Relaxed surfaces of ZrWCo4 (F-43m)

Miller indices refer to the conventional cell with roughly a = 6.8 Å. A slab's termination, or an adsorbate's site, needn't be the most stable one. Unless it was free, the lattice is the bulk crystal's, which may come from another functional.

A (111) slab (12 Co, 3 W and 3 Zr atoms, net moment 19.4 μB), relaxed in r2SCAN with the first 6 atoms held:
18
Lattice="4.8137 0 0 -2.4069 4.1688 0 0 0 25.3149" pbc="T T F"
Co 2.407 0.007 11.43
Co 1.209 2.081 11.43
Co 3.604 2.081 11.43
W 0 0 12.902
Co 2.407 1.39 13.386
Zr 0 2.779 13.885
Co 0 1.354 7.644
Co -1.234 3.492 7.644
Co 1.234 3.492 7.644
W 2.407 1.39 8.662
Co 0 2.779 9.528
Zr 0 0 9.964
Co 1.207 0.697 15.396
Co 3.607 0.697 15.396
Co 2.407 2.775 15.396
W 0 2.779 16.736
Co 0 0 17.311
Zr 2.407 1.39 17.831

A (110) slab (20 Co, 5 W and 5 Zr atoms, net moment 33.3 μB), relaxed in r2SCAN:
30
Lattice="4.8137 0 0 0 6.8076 0 0 0 27.046" pbc="T T F"
Co 0 2.657 7.655
Zr 2.407 3.339 8.605
Co 1.166 0.776 8.807
Co 3.647 0.776 8.807
W 0 5.11 8.985
Co 2.407 5.877 9.76
Co 0 2.587 9.932
W 2.407 1.745 11.089
Co 1.214 4.251 11.091
Co 3.6 4.251 11.091
Zr 0 0.042 11.179
Co 0 2.58 12.325
Co 2.407 5.98 12.298
Co 1.222 0.87 13.523
Co 3.592 0.87 13.523
Zr 2.407 3.433 13.523
W 0 5.093 13.523
Co 0 2.58 14.721
Co 2.407 5.98 14.748
Zr 0 0.042 15.867
W 2.407 1.745 15.957
Co 1.214 4.251 15.955
Co 3.6 4.251 15.955
Co 0 2.587 17.114
Co 2.407 5.877 17.286
W 0 5.11 18.061
Co 1.166 0.776 18.239
Co 3.647 0.776 18.239
Zr 2.407 3.339 18.441
Co 0 2.657 19.391

A (100) slab (24 Co, 6 W and 6 Zr atoms, net moment 38.7 μB), relaxed in r2SCAN:
36
Lattice="6.8076 0 0 0 6.8076 0 0 0 25.2115" pbc="T T F"
W 5.106 1.702 8.024
Co 2.603 0.923 8.401
Co 0.8 2.481 8.401
Co 5.884 4.201 8.398
Co 4.328 6.01 8.398
Zr 3.216 3.583 9.003
Zr 0.188 6.629 9.003
Co 0.818 4.224 10.049
Co 2.586 5.988 10.049
Co 4.272 0.866 10.067
Co 5.94 2.538 10.067
W 1.702 1.702 10.793
W 5.106 5.106 10.765
Co 6 0.819 11.736
Co 4.211 2.585 11.736
Co 2.549 4.253 11.735
Co 0.854 5.959 11.735
Zr 3.428 0 12.606
Zr 6.784 3.404 12.606
Co 0.854 0.849 13.477
Co 2.549 2.555 13.477
Co 4.211 4.223 13.475
Co 6 5.988 13.475
W 5.106 1.702 14.447
W 1.702 5.106 14.419
Co 5.94 4.27 15.144
Co 4.272 5.942 15.144
Co 2.586 0.82 15.163
Co 0.818 2.584 15.163
Zr 0.188 0.179 16.208
Zr 3.216 3.225 16.208
Co 4.328 0.797 16.814
Co 5.884 2.607 16.814
Co 0.8 4.326 16.811
Co 2.603 5.885 16.811
W 5.106 5.106 17.188

A (311) slab (20 Co, 5 W and 5 Zr atoms, net moment 33.7 μB), relaxed in r2SCAN with the first 11 atoms held:
30
Lattice="4.8137 0 0 -2.4069 7.9827 0 0 0 24.4944" pbc="T T F"
Co 1.209 2.538 10.584
Co 3.604 2.538 10.584
Co 0 6.528 10.574
W 2.407 5.08 10.837
Co 2.407 0.733 11.605
Zr 0 4.354 12.376
Co 2.407 2.899 12.626
Co -1.209 6.892 12.636
Co 1.209 6.892 12.636
W 0 1.451 12.889
Co 2.407 5.087 13.658
Co 0 0.142 7.734
Zr 2.407 3.729 8.265
Co -1.168 6.266 8.484
Co 1.168 6.266 8.484
Co 0 2.228 8.561
W 2.407 0.699 8.848
Co 0 4.378 9.467
Zr 2.407 7.963 10.348
Zr 2.407 0.679 14.362
Co 1.194 3.273 14.718
Co 3.62 3.273 14.718
Co 2.407 7.211 14.711
W 0 5.756 14.988
Co 0 1.483 15.805
W 2.407 2.194 16.602
Zr 2.407 5.125 16.646
Co -1.13 7.627 16.621
Co 1.13 7.627 16.621
Co 0 3.718 16.696

A (331) slab (28 Co, 7 W and 7 Zr atoms, net moment 46.7 μB), relaxed in r2SCAN with the first 14 atoms held:
42
Lattice="4.8137 0 0 2.4069 10.4913 0 0 0 25.3534" pbc="T T F"
W 2.407 2.761 11.216
Co 2.407 7.184 11.416
Zr 4.814 1.104 11.606
Co 4.814 3.868 12.185
Co 3.604 9.107 12.193
Co 6.023 9.107 12.193
W 4.814 6.626 12.778
Co 2.407 0.558 12.978
Zr 2.407 4.97 13.168
Co 2.407 7.733 13.747
Co 1.209 2.481 13.755
Co 3.604 2.481 13.755
W 0 0 14.339
Co 4.814 4.423 14.539
Co 4.814 2.994 7.581
Co 3.61 7.983 7.763
Co 6.017 7.983 7.763
Co 4.814 10.003 8.269
Zr 2.407 3.743 8.41
W 4.814 5.514 8.431
Co 1.179 1.36 9.023
Co 3.635 1.36 9.023
Co 2.407 6.425 8.972
W 2.407 9.558 9.405
Co 4.814 3.297 9.891
Zr 4.814 7.811 10.101
Co 2.407 0.014 10.637
Co 1.209 5.214 10.638
Co 3.605 5.214 10.638
Zr 4.814 8.845 14.684
Co 3.619 6.316 15.306
Co 6.009 6.316 15.306
Co 2.407 1.131 15.369
W 2.407 3.947 15.793
Co 2.407 8.189 16.257
Zr 4.814 2.174 16.381
Co 3.664 10.098 16.784
Co 5.964 10.098 16.784
Co 4.814 4.819 16.97
W 4.814 7.476 17.103
Co 2.407 2.145 17.471
Zr 2.407 5.774 17.857

A (211) slab (32 Co, 8 W and 8 Zr atoms, net moment 54.1 μB), relaxed in r2SCAN with the first 18 atoms held:
48
Lattice="4.8137 0 0 0 11.7912 0 0 0 25.4187" pbc="T T F"
Zr 0 0 10.971
Co 0 4.429 10.971
W 0 8.843 10.971
Co 2.407 10.315 10.964
Co 1.209 2.454 11.669
Co 3.604 2.454 11.669
Co 2.407 0.498 12.36
W 2.407 4.913 12.36
Co 0 6.385 12.354
Zr 2.407 7.861 12.36
Co 1.198 10.315 13.058
Co 3.616 10.315 13.058
W 0 0.983 13.75
Co 2.407 2.454 13.743
Zr 0 3.93 13.75
Co 0 8.359 13.75
Co 1.209 6.385 14.448
Co 3.604 6.385 14.448
Co 1.171 2.615 7.597
Co 3.643 2.615 7.597
Co 0 0.571 8.249
Co 2.407 6.189 8.208
Zr 0 7.984 8.21
W 0 4.994 8.455
Co 1.229 10.38 8.86
Co 3.585 10.38 8.86
W 2.407 0.88 9.361
Co 2.407 8.357 9.467
Co 0 2.472 9.61
Zr 2.407 3.883 9.628
Co 1.203 6.419 10.269
Co 3.61 6.419 10.269
Co 2.407 4.43 15.143
Zr 2.407 11.739 15.11
W 2.407 8.786 15.178
Co 0 10.275 15.196
Co 1.206 2.452 15.836
Co 3.607 2.452 15.836
W 0 4.72 16.439
Co 2.407 6.281 16.587
Zr 0 7.743 16.639
Co 0 0.595 16.724
Co 1.238 10.439 17.224
Co 3.576 10.439 17.224
W 2.407 1.218 17.563
Co 2.407 8.339 17.573
Co 0 2.66 17.924
Zr 2.407 4.161 17.999

A (210) slab (56 Co, 14 W and 14 Zr atoms, net moment 93.3 μB), relaxed in r2SCAN:
84
Lattice="6.8076 0 0 0 15.2224 0 0 0 25.6557" pbc="T T F"
Co 0.603 12.675 7.938
W 5.133 2.364 8.011
Zr 0.117 0.105 8.123
Co 2.599 1.394 8.142
Co 3.799 4.823 8.08
Zr 3.313 7.646 8.212
Co 5.683 8.707 8.171
Co 0.906 2.896 8.577
Co 4.318 10.492 8.569
Co 6.007 6.459 8.722
Co 2.684 14.147 8.661
W 5.124 12.997 9.1
W 1.654 5.371 9.217
Co 4.366 0.36 9.26
Co 5.943 4.261 9.346
Co 2.614 11.889 9.294
Co 0.897 7.924 9.368
Zr 0.117 10.631 9.615
Zr 3.367 3.086 9.985
Co 2.575 9.546 10.045
Co 0.872 13.385 10.083
Co 6.018 1.942 10.16
Co 4.256 5.767 10.182
W 1.695 0.738 10.484
W 5.072 8.421 10.494
Co 6.001 14.872 10.843
Co 2.586 7.264 10.91
Co 4.295 11.027 10.86
Co 0.814 3.468 10.966
Zr 3.427 13.708 11.292
Zr 6.776 6.158 11.415
Co 5.976 12.547 11.569
Co 4.287 1.123 11.694
Co 0.866 8.768 11.666
Co 2.53 5.009 11.756
W 1.701 11.407 11.959
W 5.193 3.84 12.148
Co 5.985 10.245 12.37
Co 0.862 14.067 12.382
Co 2.552 2.672 12.513
Co 4.247 6.5 12.499
Zr 0.023 1.522 12.828
Zr 3.388 9.133 12.828
Co 2.552 0.372 13.143
Co 4.247 11.767 13.157
Co 0.862 4.2 13.274
Co 5.985 8.022 13.286
W 5.193 14.427 13.508
W 1.701 6.86 13.697
Co 2.53 13.257 13.9
Co 4.287 1.922 13.962
Co 0.866 9.499 13.99
Co 5.976 5.72 14.087
Zr 6.776 12.109 14.241
Zr 3.427 4.559 14.363
Co 2.586 11.003 14.746
Co 0.814 14.799 14.69
Co 6.001 3.395 14.813
Co 4.295 7.24 14.796
W 1.695 2.307 15.171
W 5.072 9.846 15.161
Co 6.018 1.102 15.496
Co 4.256 12.5 15.473
Co 0.872 4.881 15.573
Co 2.575 8.721 15.611
Zr 3.367 15.181 15.67
Zr 0.117 7.636 16.04
Co 0.897 10.343 16.288
Co 5.943 14.006 16.31
Co 4.366 2.684 16.396
Co 2.614 6.378 16.362
W 1.654 12.895 16.438
W 5.124 5.27 16.556
Co 6.007 11.807 16.934
Co 2.684 4.12 16.994
Co 0.906 0.149 17.079
Co 4.318 7.775 17.086
Zr 3.313 10.621 17.444
Co 2.599 1.651 17.514
Zr 0.117 2.939 17.533
Co 5.683 9.559 17.484
W 5.133 0.68 17.644
Co 3.799 13.444 17.576
Co 0.603 5.591 17.717
